Relaxed structures: P-3m1 Nd2O2Se(0001) on R-3m BaNiF6(11-20)

6 cells of Nd2O2Se(0001) on 3 of BaNiF6(11-20), with [1-100] along [0001]; the film is strained by +4.9% and +0.0% in the plane and −2.1% along its normal. The learned potential PET-MAD placed the film on the substrate, for up to three pairs of terminations. DFT then relaxed up to 6 Å on each side of the interface, with the rest of the substrate held and the rest of the film rigid, and the same atoms of each slab alone.

The interface (15 Ba, 90 F, 36 Nd, 15 Ni, 36 O and 18 Se atoms), relaxed in r2SCAN+rVV10:
210
Lattice="3.3347 6.0555 0 -10.9962 6.0555 0 0 0 51.84" pbc="T T F"
F -4.24 2.413 6.832
F 0.537 2.413 6.832
F -2.017 3.671 6.808
F -5.682 8.469 6.832
F -8.236 9.726 6.808
F -3.459 9.726 6.808
F -2.332 1.426 7.997
Ni -3.11 3.034 8.033
Ni 1.667 3.034 8.033
F -3.887 4.644 8.033
F 0.89 4.644 8.033
F -8.551 7.481 7.997
F -3.774 7.481 7.997
Ni -4.552 9.09 8.033
F -5.329 10.699 8.033
Ba 0 0.008 8.178
Ba -6.219 6.064 8.178
Ba -1.442 6.064 8.178
F -4.213 2.427 9.32
F 0.563 2.427 9.32
F -1.971 3.627 9.297
F -5.656 8.482 9.32
F -8.19 9.682 9.297
F -3.414 9.682 9.297
F -9.743 5.481 10.53
F -4.966 5.481 10.53
F -0.189 5.481 10.53
F -7.488 6.649 10.522
F -2.711 6.649 10.522
F 2.066 6.649 10.522
Ba -5.5 3.031 11.729
Ba -0.723 3.031 11.729
F -7.864 4.447 11.749
F -3.087 4.447 11.749
F 1.69 4.447 11.749
Ba -6.942 9.086 11.729
Ni -8.609 6.06 11.771
Ni -3.832 6.06 11.771
Ni 0.945 6.06 11.771
F -9.353 7.672 11.768
F -4.576 7.672 11.768
F 0.201 7.672 11.768
F -9.745 5.472 13.005
F -4.968 5.472 13.005
F -0.191 5.472 13.005
F -7.47 6.639 13.005
F -2.693 6.639 13.005
F 2.083 6.639 13.005
F -4.247 2.445 14.153
F 0.53 2.445 14.153
F -1.972 3.611 14.153
F -5.689 8.5 14.153
F -8.192 9.666 14.153
F -3.415 9.666 14.153
Ba 0 0 15.391
F -2.368 1.41 15.391
Ni -3.11 3.028 15.391
Ni 1.667 3.028 15.391
F -3.851 4.645 15.391
F 0.926 4.645 15.391
Ba -6.219 6.056 15.391
Ba -1.442 6.056 15.391
F -8.587 7.466 15.391
F -3.811 7.466 15.391
Ni -4.552 9.083 15.391
F -5.293 10.701 15.391
F -4.247 2.445 16.629
F 0.53 2.445 16.629
F -1.972 3.611 16.629
F -5.689 8.5 16.629
F -8.192 9.666 16.629
F -3.415 9.666 16.629
F -9.745 5.472 17.777
F -4.968 5.472 17.777
F -0.191 5.472 17.777
F -7.47 6.639 17.777
F -2.693 6.639 17.777
F 2.083 6.639 17.777
Ba -0.692 3.04 18.951
Ba -5.531 3.065 18.955
Ni -8.63 6.077 19.007
Ni -3.83 6.068 19.016
Ni 0.934 6.082 19.03
F -9.369 7.694 18.959
F -4.588 7.676 18.974
Ba -6.948 9.085 19.028
F -7.881 4.459 19.074
F -3.06 4.452 19.086
F 1.715 4.477 19.09
F 0.157 7.695 19.053
F -9.809 5.504 20.227
F -0.223 5.46 20.249
F -4.958 5.463 20.274
F -7.553 6.688 20.295
F -2.709 6.713 20.259
F 2.02 6.753 20.334
F 0.818 2.464 21.381
F -5.664 8.298 21.365
F -3.354 9.522 21.443
F -7.938 9.672 21.806
F -3.756 2.905 22.048
Ba -1.289 6.454 22.436
Ba 0.066 0.117 22.464
Ba -6.253 5.906 22.52
Ni -4.641 8.962 22.649
F -5.415 10.596 22.584
F 1.012 4.915 22.698
Ni 1.69 3.14 22.819
F -3.829 7.362 22.814
F -1.655 3.958 23.041
F -8.468 7.437 23.317
Ni -3.124 3.242 23.747
F -2.453 1.542 23.828
F 0.265 2.622 23.773
F -3.909 4.918 23.762
F -5.847 8.26 23.929
F -3.616 9.692 23.939
F -1.327 8.571 24.395
F -8.471 9.81 24.382
F -1.469 5.795 25.047
O -2.59 3.452 25.496
O -6.232 5.846 25.556
Nd -7.483 7.914 25.718
Nd -0.045 3.693 25.869
O -9.835 7.65 25.922
Nd -3.861 5.707 26.029
O 1.107 5.657 25.961
O -6.308 9.967 25.99
O -3.021 7.764 26.157
Nd -4.016 9.876 26.23
Nd -0.368 7.46 26.253
Nd -7.609 11.787 26.472
Se -1.283 1.768 28.312
Se -4.89 3.721 28.274
Se -1.459 5.619 28.34
Se -5.18 7.716 28.273
Se -8.494 5.799 28.37
Se -8.751 9.703 28.351
Nd -2.544 3.683 30.326
Nd -6.19 5.696 30.33
Nd 0.957 5.7 30.312
Nd -9.872 7.732 30.327
Nd -2.705 7.718 30.307
Nd -6.369 9.752 30.323
O -0.16 3.667 30.91
O -3.825 5.686 30.91
O -7.49 7.704 30.91
O -0.325 7.704 30.91
O -3.99 9.723 30.91
O -7.656 11.741 30.91
O -2.526 3.709 32.658
O -6.192 5.728 32.658
O 0.974 5.728 32.658
O -9.857 7.746 32.658
O -2.692 7.746 32.658
O -6.357 9.765 32.658
Nd -0.147 3.689 33.239
Nd -3.813 5.708 33.239
Nd -7.478 7.726 33.239
Nd -0.313 7.726 33.239
Nd -3.978 9.745 33.239
Nd -7.643 11.763 33.239
Se -1.257 1.668 35.222
Se -4.922 3.687 35.222
Se -8.587 5.705 35.222
Se -1.422 5.705 35.222
Se -5.087 7.724 35.222
Se -8.753 9.742 35.222
Nd -2.535 3.688 37.206
Nd -6.2 5.706 37.206
Nd 0.965 5.706 37.206
Nd -9.865 7.725 37.206
Nd -2.7 7.725 37.206
Nd -6.365 9.743 37.206
O -0.16 3.667 37.786
O -3.825 5.686 37.786
O -7.49 7.704 37.786
O -0.325 7.704 37.786
O -3.99 9.723 37.786
O -7.656 11.741 37.786
O -2.526 3.709 39.534
O -6.192 5.728 39.534
O 0.974 5.728 39.534
O -9.857 7.746 39.534
O -2.692 7.746 39.534
O -6.357 9.765 39.534
Nd -0.147 3.689 40.115
Nd -3.813 5.708 40.115
Nd -7.478 7.726 40.115
Nd -0.313 7.726 40.115
Nd -3.978 9.745 40.115
Nd -7.643 11.763 40.115
Se -1.262 1.662 42.188
Se -4.928 3.68 42.188
Se -8.593 5.699 42.188
Se -1.428 5.699 42.188
Se -5.093 7.717 42.188
Se -8.758 9.736 42.188
Nd -2.548 3.673 44.262
Nd -6.213 5.691 44.262
Nd 0.953 5.691 44.262
Nd -9.878 7.71 44.262
Nd -2.713 7.71 44.262
Nd -6.378 9.728 44.262
O -0.158 3.673 44.801
O -3.823 5.692 44.801
O -7.489 7.71 44.801
O -0.323 7.71 44.801
O -3.989 9.729 44.801
O -7.654 11.747 44.801

The strained slab of P-3m1 Nd2O2Se(0001) alone (36 Nd, 36 O and 18 Se atoms), relaxed in r2SCAN+rVV10:
90
Lattice="3.3347 6.0555 0 -10.9962 6.0555 0 0 0 33.6" pbc="T T F"
O -2.564 3.699 7.391
O -6.229 5.717 7.391
O 0.936 5.717 7.391
O -9.895 7.736 7.391
O -2.729 7.736 7.391
O -6.394 9.754 7.391
Nd -0.172 3.705 7.931
Nd -3.837 5.723 7.931
Nd -7.503 7.742 7.931
Nd -0.337 7.742 7.931
Nd -4.003 9.761 7.931
Nd -7.668 11.779 7.931
Se -1.29 1.674 9.932
Se -4.956 3.693 9.932
Se -8.621 5.711 9.932
Se -1.456 5.711 9.932
Se -5.121 7.73 9.932
Se -8.786 9.748 9.932
Nd -2.572 3.684 11.927
Nd -6.238 5.702 11.927
Nd 0.928 5.702 11.927
Nd -9.903 7.721 11.927
Nd -2.738 7.721 11.927
Nd -6.403 9.739 11.927
O -0.194 3.664 12.513
O -3.86 5.683 12.513
O -7.525 7.701 12.513
O -0.36 7.701 12.513
O -4.025 9.72 12.513
O -7.69 11.738 12.513
O -2.561 3.706 14.261
O -6.227 5.724 14.261
O 0.939 5.724 14.261
O -9.892 7.743 14.261
O -2.727 7.743 14.261
O -6.392 9.761 14.261
Nd -0.182 3.686 14.841
Nd -3.848 5.704 14.841
Nd -7.513 7.723 14.841
Nd -0.347 7.723 14.841
Nd -4.013 9.741 14.841
Nd -7.678 11.76 14.841
Se -1.291 1.665 16.825
Se -4.957 3.683 16.825
Se -8.622 5.702 16.825
Se -1.457 5.702 16.825
Se -5.122 7.72 16.825
Se -8.787 9.739 16.825
Nd -2.569 3.685 18.809
Nd -6.235 5.703 18.809
Nd 0.931 5.703 18.809
Nd -9.9 7.722 18.809
Nd -2.735 7.722 18.809
Nd -6.4 9.74 18.809
O -0.194 3.664 19.389
O -3.86 5.683 19.389
O -7.525 7.701 19.389
O -0.36 7.701 19.389
O -4.025 9.72 19.389
O -7.69 11.738 19.389
O -2.561 3.706 21.137
O -6.227 5.724 21.137
O 0.939 5.724 21.137
O -9.892 7.743 21.137
O -2.727 7.743 21.137
O -6.392 9.761 21.137
Nd -0.182 3.686 21.717
Nd -3.848 5.704 21.717
Nd -7.513 7.723 21.717
Nd -0.347 7.723 21.717
Nd -4.013 9.741 21.717
Nd -7.678 11.76 21.717
Se -1.297 1.659 23.791
Se -4.963 3.677 23.791
Se -8.628 5.696 23.791
Se -1.462 5.696 23.791
Se -5.128 7.714 23.791
Se -8.793 9.732 23.791
Nd -2.582 3.67 25.864
Nd -6.248 5.688 25.864
Nd 0.918 5.688 25.864
Nd -9.913 7.707 25.864
Nd -2.748 7.707 25.864
Nd -6.413 9.725 25.864
O -0.193 3.67 26.403
O -3.858 5.689 26.403
O -7.524 7.707 26.403
O -0.358 7.707 26.403
O -4.024 9.726 26.403
O -7.689 11.744 26.403
